Relaxed structures from a DFT study of interstitial H at the As core of the 90° Shockley partial in GaAs (F-43m)

They can include metastable forms and reference structures, such as a clean host or a free molecule. Learned potentials proposed many of the starting structures, and made any amorphous part.

The defect in the dipole's cell (As288Ga288H, charge -1), relaxed in r2SCAN:
577
Lattice="19.6274 -19.6999 0.0151 21.968 19.6999 -0.0305 0 0 16.0337" pbc="T T T"
As 20.435 -16.824 0.01
Ga 22.724 -15.993 0.011
As 22.625 -13.536 0.01
Ga 18.003 -12.709 0.011
Ga 24.907 -12.672 0.004
As 10.974 -10.265 0.014
As 17.969 -10.251 0.009
As 24.879 -10.231 0.005
Ga 20.289 -9.435 0.01
As 20.318 -6.98 0.014
As 27.202 -6.984 0.008
Ga 22.633 -6.155 0.012
Ga 29.504 -6.188 0.021
Ga 8.594 -6.114 0.014
Ga 15.7 -6.144 0.003
As 8.504 -3.658 0.015
As 15.825 -3.688 0.001
As 22.74 -3.703 0.018
As 29.546 -3.743 0.014
Ga 3.814 -2.863 0.011
Ga 18.185 -2.874 0.009
Ga 25.052 -2.868 0.007
As 18.517 -0.43 0.009
As 25.297 -0.423 0.034
Ga 1.123 0.418 0.023
Ga 20.837 0.415 -0.002
As 28.095 2.812 0.001
As 35.487 2.814 0.023
As 21.131 2.865 0.006
As 14.354 2.999 -0.005
Ga 16.637 3.745 0.005
Ga 23.463 3.699 0.007
Ga 37.785 3.71 -0.003
As 30.586 6.075 0.004
As 16.708 6.18 0.006
As 23.572 6.159 0.002
Ga 32.927 6.94 -0.011
Ga 19.001 6.986 0
Ga 25.895 6.986 0.012
As 12.132 9.416 -0.014
As 19.023 9.432 -0.001
As 25.939 9.445 -0.004
Ga 14.43 10.204 0.019
Ga 21.318 10.263 -0.008
Ga 28.266 10.265 0.004
As 21.283 12.717 -0.016
As 28.245 12.728 -0.012
Ga 16.694 13.452 -0.012
Ga 23.583 13.545 -0.017
As 23.48 15.999 -0.027
Ga 18.865 16.789 -0.02
As 3.461 -0.412 0.079
Ga 7.909 0.401 0.059
Ga 30.474 3.581 0.128
As 14.408 12.638 0.051
Ga 31.859 -3.053 0.183
Ga 13.881 0.617 0.275
As 32.388 -0.673 0.647
Ga 11.638 0.611 1.308
As 34.695 -0.627 1.732
Ga 12.176 -6.051 1.942
As 12.238 -3.569 1.854
As 28.69 -0.455 1.943
As 10.964 2.933 1.899
Ga 8.703 7.017 1.949
As 17.001 -16.819 2.019
Ga 19.299 -15.982 2.02
As 19.173 -13.531 2.012
As 26.046 -13.502 1.992
Ga 14.469 -12.748 2.011
Ga 21.479 -12.711 2.012
As 14.462 -10.266 2.007
As 21.441 -10.257 2.011
As 28.306 -10.254 1.993
Ga 30.616 -9.503 2.003
Ga 9.812 -9.392 2.022
Ga 16.799 -9.436 2.016
Ga 23.743 -9.427 2.013
As 30.606 -7.08 2.008
As 16.834 -6.969 2.023
As 23.769 -6.978 2.013
As 9.827 -6.899 2.012
Ga 19.172 -6.157 2.02
Ga 26.075 -6.164 2.009
As 5.029 -3.666 2.022
As 19.29 -3.699 2.031
As 26.159 -3.712 2.008
Ga 35.11 -3.036 1.992
Ga 21.625 -2.865 2.022
Ga 28.466 -2.915 2.014
Ga 14.681 -2.812 1.985
As 21.881 -0.413 2.04
Ga 17.491 0.404 2.042
Ga 24.205 0.431 2.019
Ga 39.313 0.428 1.981
As 4.239 2.874 2.001
As 17.71 2.861 2.01
As 24.605 2.873 2.014
Ga 34.147 3.566 1.998
Ga 20.012 3.691 2.014
Ga 26.978 3.683 2.015
Ga 6.492 3.758 1.963
Ga 13.207 3.82 1.973
As 20.123 6.148 2.006
As 34.095 6.068 1.985
As 13.267 6.238 2.004
As 27.069 6.151 2.01
Ga 29.422 6.937 2.021
Ga 15.573 6.979 2.01
Ga 22.428 6.985 2.006
As 15.582 9.412 2.019
As 22.469 9.444 1.999
As 29.459 9.427 2.001
Ga 17.871 10.232 2.006
Ga 24.78 10.277 1.999
As 17.839 12.677 2.002
As 24.76 12.737 1.991
Ga 20.121 13.518 1.992
Ga 27.078 13.574 1.995
As 20.021 15.969 1.981
Ga 22.296 16.814 1.979
As 21.99 19.272 1.99
Ga 32.897 -6.316 2.102
Ga 7.348 -2.788 2.062
As 15.2 -0.402 2.066
Ga 4.656 0.427 2.067
As 31.688 2.745 2.118
As 32.865 -3.893 2.204
As 7.038 -0.335 2.205
Ga 30.964 0.361 2.347
As 11.749 -0.361 3.636
Ga 35.716 0.395 3.842
Ga 11.19 -2.75 3.915
As 38.104 -0.433 3.907
Ga 27.636 0.384 3.942
Ga 9.855 3.806 3.929
As 9.844 6.236 3.946
As 20.447 -16.823 4.022
Ga 22.736 -15.991 4.025
As 15.675 -13.546 4.01
As 22.621 -13.541 4.017
Ga 17.999 -12.719 4.013
Ga 24.911 -12.717 4.012
As 10.977 -10.264 4.019
As 17.971 -10.26 4.014
As 24.866 -10.272 4.014
Ga 27.162 -9.472 4.004
Ga 13.301 -9.389 4.002
Ga 20.291 -9.44 4.015
As 20.327 -6.984 4.018
As 27.158 -7.041 4.013
As 13.32 -6.901 3.983
Ga 29.468 -6.329 4.012
Ga 22.642 -6.153 4.016
Ga 15.677 -6.112 4.026
Ga 8.672 -5.999 4.022
As 29.451 -3.917 4.001
As 36.246 -3.773 4.013
As 22.756 -3.699 4.019
As 15.769 -3.647 4.039
As 8.7 -3.492 4.029
Ga 3.791 -2.873 4.016
Ga 18.151 -2.855 4.034
Ga 25.072 -2.874 4.012
As 3.456 -0.419 4.021
As 25.322 -0.419 4.01
Ga 1.142 0.423 4.002
As 28.129 2.822 4.029
As 35.416 2.844 3.98
As 14.277 2.868 3.962
As 21.136 2.869 4.021
As 7.572 3.001 3.993
Ga 16.574 3.675 4.007
Ga 23.466 3.709 4.014
Ga 37.751 3.695 3.972
As 16.679 6.128 4.011
As 30.587 6.09 4.048
As 23.584 6.171 4.009
Ga 32.93 6.941 3.996
Ga 12.135 7.019 4.007
Ga 18.976 6.955 4.009
Ga 25.913 7 4.007
As 12.129 9.444 4.012
As 19.011 9.406 4.005
As 25.962 9.468 4
Ga 14.442 10.185 4.032
Ga 21.306 10.248 4.003
Ga 28.295 10.305 3.996
As 21.276 12.703 3.996
As 28.305 12.789 3.991
Ga 16.692 13.478 4.008
Ga 23.573 13.535 3.992
As 23.466 15.988 3.984
Ga 18.86 16.814 3.971
As 18.482 -0.41 4.104
Ga 14.047 0.394 4.054
Ga 20.817 0.419 4.07
Ga 30.55 3.598 4.108
As 14.43 12.61 4.063
Ga 31.67 -3.057 4.196
Ga 8.073 0.613 4.292
As 31.141 -0.648 4.676
Ga 10.309 0.603 5.332
As 28.877 -0.615 5.795
As 34.809 -0.476 5.891
Ga 39.256 0.415 5.929
As 10.937 2.926 5.911
As 16.957 -16.827 6.013
Ga 19.27 -15.996 6.02
As 19.162 -13.54 6.021
As 26.045 -13.499 6.03
Ga 14.506 -12.703 6.013
Ga 21.471 -12.72 6.022
As 21.434 -10.265 6.022
As 28.31 -10.254 6.008
As 14.484 -10.235 6.002
Ga 30.612 -9.477 6.034
Ga 9.812 -9.389 6.019
Ga 16.817 -9.423 6.017
Ga 23.736 -9.437 6.016
As 16.855 -6.965 6.014
As 23.76 -6.988 6.023
As 30.604 -7.05 6.04
As 9.826 -6.899 6.024
Ga 19.19 -6.152 6.022
Ga 26.067 -6.193 6.021
Ga 12.173 -6.052 6.007
As 5.003 -3.695 6.011
As 19.317 -3.698 6.022
As 26.134 -3.747 6.025
As 12.224 -3.566 6.008
Ga 28.439 -3.019 5.997
Ga 21.656 -2.865 6.029
Ga 35.083 -2.943 5.992
Ga 7.309 -2.809 6.013
As 21.976 -0.418 6.042
Ga 24.3 0.431 6.036
As 4.237 2.88 6.017
As 17.682 2.86 6.022
As 24.607 2.881 6.02
Ga 13.227 3.716 5.976
Ga 19.997 3.685 6.017
Ga 26.964 3.696 6.002
Ga 34.228 3.68 6.019
Ga 6.5 3.761 6.023
As 20.115 6.144 6.015
As 34.152 6.147 5.995
As 13.252 6.164 5.997
As 27.067 6.162 6.01
Ga 15.555 6.947 6.015
Ga 8.709 7.009 5.968
Ga 22.423 6.98 6.009
Ga 29.409 6.981 6.018
As 15.58 9.383 6.028
As 22.464 9.437 6.006
As 29.451 9.457 6.006
Ga 17.869 10.216 6.007
Ga 24.776 10.266 6.001
As 17.844 12.661 6
As 24.751 12.722 5.996
Ga 20.119 13.527 5.995
Ga 27.065 13.553 5.987
As 20.017 15.985 5.979
Ga 22.295 16.828 5.984
As 21.985 19.287 5.967
Ga 32.904 -6.295 6.07
As 32.872 -3.865 6.124
Ga 14.635 -2.782 6.066
As 6.755 -0.399 6.097
Ga 4.478 0.418 6.058
Ga 17.3 0.416 6.097
As 31.905 2.806 6.094
As 14.911 -0.332 6.212
Ga 32.55 0.404 6.347
As 10.199 -0.386 7.64
Ga 10.814 -2.773 7.915
Ga 35.92 0.365 7.891
Ga 9.87 3.776 7.931
As 20.433 -16.824 8.026
Ga 22.723 -15.992 8.029
As 15.681 -13.534 8.02
As 22.625 -13.535 8.027
Ga 18.003 -12.709 8.027
Ga 24.907 -12.672 8.021
As 10.98 -10.246 8.027
As 17.972 -10.249 8.026
As 24.881 -10.23 8.023
Ga 13.316 -9.412 8.01
Ga 20.294 -9.431 8.028
Ga 27.185 -9.426 8.013
As 20.33 -6.973 8.031
As 27.206 -6.98 8.028
As 13.355 -6.941 7.99
Ga 29.513 -6.192 8.044
Ga 8.595 -6.112 8.029
Ga 15.706 -6.138 8.021
Ga 22.65 -6.147 8.032
As 36.243 -3.797 7.976
As 8.504 -3.656 8.034
As 15.831 -3.683 8.019
As 22.776 -3.689 8.035
As 29.563 -3.74 8.041
Ga 3.813 -2.862 8.028
Ga 18.193 -2.869 8.03
Ga 25.104 -2.864 8.039
As 18.53 -0.426 8.033
As 25.513 -0.42 7.973
As 38.23 -0.438 7.963
Ga 1.115 0.417 8.037
Ga 20.857 0.414 8.03
Ga 27.915 0.399 7.977
As 35.437 2.816 8.008
As 7.628 2.882 8.003
As 21.127 2.867 8.022
As 28.172 2.853 7.98
As 14.352 3 8.014
Ga 30.572 3.628 8.018
Ga 16.634 3.749 8.026
Ga 23.453 3.705 8.013
Ga 37.749 3.704 8
As 30.594 6.117 8.011
As 9.838 6.21 7.968
As 16.706 6.182 8.026
As 23.572 6.162 8.016
Ga 12.135 6.988 7.999
Ga 18.998 6.99 8.018
Ga 25.899 6.984 8.009
Ga 32.934 6.966 7.991
As 12.129 9.418 8.012
As 19.022 9.434 8.017
As 25.94 9.444 8.009
Ga 14.435 10.186 8.027
Ga 21.316 10.266 8.009
Ga 28.26 10.278 8.004
As 14.417 12.615 8.05
As 21.282 12.72 8.002
As 28.243 12.737 8.001
Ga 16.69 13.461 7.994
Ga 23.582 13.548 8
As 23.478 16.002 7.99
Ga 18.858 16.797 7.982
As 3.455 -0.412 8.095
Ga 7.91 0.401 8.077
Ga 31.879 -3.023 8.179
Ga 13.874 0.62 8.297
As 32.443 -0.627 8.588
Ga 11.635 0.613 9.328
As 34.712 -0.628 9.763
As 12.239 -3.566 9.871
As 10.963 2.934 9.918
As 16.984 -16.821 10.021
Ga 19.287 -15.984 10.031
As 19.173 -13.531 10.029
As 26.046 -13.499 10.01
Ga 14.487 -12.733 10.025
Ga 21.479 -12.709 10.029
As 14.471 -10.254 10.023
As 21.446 -10.254 10.029
As 28.305 -10.248 10.014
Ga 30.61 -9.486 10.028
Ga 9.818 -9.384 10.035
Ga 16.808 -9.427 10.032
Ga 23.749 -9.42 10.031
As 30.6 -7.06 10.045
As 16.845 -6.961 10.04
As 23.783 -6.969 10.034
As 9.829 -6.894 10.029
Ga 19.184 -6.149 10.037
Ga 26.09 -6.148 10.034
Ga 12.179 -6.047 9.959
As 5.027 -3.666 10.04
As 19.313 -3.691 10.045
As 26.203 -3.694 10.043
Ga 35.127 -3.04 9.996
Ga 21.655 -2.858 10.039
Ga 14.682 -2.809 10.001
As 21.986 -0.411 10.029
As 28.854 -0.445 10.045
Ga 24.361 0.409 10.005
Ga 39.284 0.423 9.984
As 4.238 2.875 10.017
As 17.71 2.865 10.028
As 24.606 2.868 10.008
Ga 34.169 3.607 10.008
Ga 20.012 3.696 10.03
Ga 26.958 3.673 9.987
Ga 6.492 3.76 9.98
Ga 13.206 3.822 9.992
As 27.072 6.147 10.007
As 34.114 6.095 9.987
As 13.266 6.24 10.023
As 20.122 6.152 10.022
Ga 8.703 7.022 9.968
Ga 15.571 6.983 10.03
Ga 22.428 6.987 10.021
Ga 29.407 6.991 9.998
As 15.58 9.416 10.039
As 22.469 9.445 10.016
As 29.453 9.464 10.008
Ga 17.868 10.237 10.02
Ga 24.78 10.278 10.012
As 17.834 12.682 10.012
As 24.759 12.737 10.007
Ga 20.115 13.523 10.006
Ga 27.076 13.574 10.012
As 20.011 15.975 9.99
Ga 22.288 16.817 9.992
As 21.97 19.274 9.999
Ga 32.906 -6.337 10.087
Ga 28.525 -2.901 10.07
Ga 7.346 -2.788 10.08
As 15.201 -0.4 10.082
Ga 4.653 0.427 10.083
Ga 17.49 0.407 10.057
As 31.717 2.792 10.056
As 32.902 -3.931 10.162
As 7.035 -0.335 10.222
Ga 31.175 0.385 10.37
As 11.749 -0.361 11.654
Ga 30.266 3.808 11.704
Ga 11.19 -2.75 11.932
As 38.11 -0.434 11.934
Ga 35.716 0.377 11.872
Ga 9.854 3.808 11.946
As 20.442 -16.821 12.033
Ga 22.733 -15.988 12.039
As 15.679 -13.548 12.027
As 22.623 -13.537 12.034
Ga 18.003 -12.718 12.032
Ga 24.914 -12.707 12.029
As 10.98 -10.259 12.037
As 17.975 -10.258 12.031
As 24.876 -10.259 12.032
Ga 13.307 -9.385 12.019
Ga 20.296 -9.436 12.033
Ga 27.17 -9.445 12.024
As 20.335 -6.98 12.035
As 27.178 -7.01 12.039
As 13.323 -6.897 11.999
Ga 29.476 -6.236 12.047
Ga 15.681 -6.109 12.04
Ga 22.651 -6.145 12.037
Ga 8.672 -6 12.041
As 36.248 -3.781 12.028
As 22.778 -3.693 12.037
As 8.699 -3.493 12.047
Ga 3.786 -2.874 12.032
Ga 18.158 -2.852 12.042
As 3.449 -0.419 12.034
As 25.413 -0.417 12.04
Ga 1.132 0.423 12.012
Ga 20.854 0.414 12.049
As 28.051 2.817 12.035
As 35.422 2.833 11.987
As 14.279 2.868 11.978
As 21.146 2.867 12.028
As 7.571 3.002 12.009
Ga 16.575 3.679 12.024
Ga 23.478 3.7 12.028
Ga 37.758 3.69 11.989
As 16.678 6.134 12.031
As 9.844 6.239 11.963
As 23.587 6.163 12.019
Ga 32.967 6.949 12.001
Ga 12.134 7.024 12.024
Ga 18.977 6.958 12.025
Ga 25.911 6.996 12.011
As 12.128 9.45 12.03
As 19.009 9.41 12.02
As 25.962 9.464 12.012
Ga 21.304 10.25 12.019
Ga 28.291 10.307 12.019
As 21.271 12.705 12.011
As 28.304 12.79 12.01
Ga 16.688 13.474 12.022
Ga 23.57 13.535 12.008
As 23.459 15.988 11.999
Ga 18.858 16.812 11.989
As 29.527 -3.819 12.076
As 15.774 -3.644 12.051
Ga 31.807 -3.006 12.139
Ga 25.101 -2.863 12.052
As 18.507 -0.409 12.099
Ga 27.784 0.308 12.127
Ga 14.046 0.395 12.069
As 30.579 6.186 12.05
Ga 14.439 10.197 12.052
As 14.422 12.621 12.079
Ga 8.072 0.614 12.308
As 31.455 -0.661 12.485
H 31.367 2.779 13.076
Ga 10.308 0.604 13.349
As 10.937 2.927 13.926
As 16.963 -16.83 14.032
Ga 19.274 -15.997 14.036
As 19.165 -13.54 14.039
As 26.045 -13.497 14.046
Ga 14.51 -12.706 14.029
Ga 21.473 -12.716 14.039
As 21.438 -10.26 14.04
As 14.483 -10.238 14.02
As 28.311 -10.248 14.024
Ga 30.611 -9.463 14.047
Ga 9.814 -9.394 14.044
Ga 16.817 -9.425 14.033
Ga 23.741 -9.425 14.033
As 16.852 -6.967 14.03
As 23.771 -6.975 14.043
As 9.826 -6.903 14.042
Ga 19.187 -6.154 14.035
Ga 26.077 -6.153 14.042
Ga 12.173 -6.053 14.024
As 5.002 -3.697 14.027
As 19.311 -3.701 14.033
As 12.226 -3.567 14.024
Ga 35.112 -2.972 14.032
Ga 21.648 -2.869 14.036
Ga 7.307 -2.809 14.029
Ga 28.465 -2.817 14.041
As 34.923 -0.514 13.967
As 21.959 -0.421 14.04
Ga 24.28 0.418 14.032
Ga 39.266 0.411 13.953
As 4.235 2.881 14.031
As 17.688 2.859 14.034
As 24.608 2.873 14.037
Ga 13.228 3.715 13.991
Ga 20.006 3.681 14.029
Ga 6.498 3.763 14.038
As 20.119 6.142 14.028
As 34.152 6.137 14.017
As 13.254 6.164 14.011
As 27.05 6.175 14.031
Ga 8.709 7.014 13.984
Ga 15.553 6.956 14.035
Ga 22.429 6.974 14.025
As 22.465 9.433 14.021
As 29.451 9.453 14.03
Ga 17.868 10.218 14.025
Ga 24.777 10.261 14.018
As 17.841 12.662 14.018
As 24.75 12.719 14.01
Ga 20.116 13.526 14.013
Ga 27.064 13.55 14.008
As 20.014 15.983 14
Ga 22.293 16.826 14.003
As 21.992 19.286 13.988
As 30.606 -7.035 14.055
Ga 32.904 -6.274 14.095
As 32.883 -3.849 14.147
As 26.183 -3.71 14.058
Ga 14.637 -2.783 14.078
As 6.753 -0.4 14.112
As 28.979 -0.447 14.098
Ga 4.475 0.418 14.071
Ga 17.312 0.414 14.097
Ga 26.957 3.72 14.056
Ga 34.335 3.678 14.05
Ga 29.384 6.977 14.069
As 15.575 9.395 14.051
As 14.919 -0.333 14.22
Ga 32.648 0.244 14.358
As 32.098 2.664 14.435
As 10.198 -0.387 15.656
Ga 10.814 -2.774 15.931
Ga 27.633 0.346 15.921
Ga 35.979 0.373 15.942
Ga 9.87 3.776 15.946
As 15.682 -13.533 16.041
Ga 13.309 -9.422 16.029
Ga 27.183 -9.426 16.028
As 13.35 -6.948 16.007
As 36.251 -3.812 16.022
As 38.269 -0.445 16.005
As 7.628 2.882 16.018
As 9.839 6.209 15.982
Ga 12.137 6.986 16.011
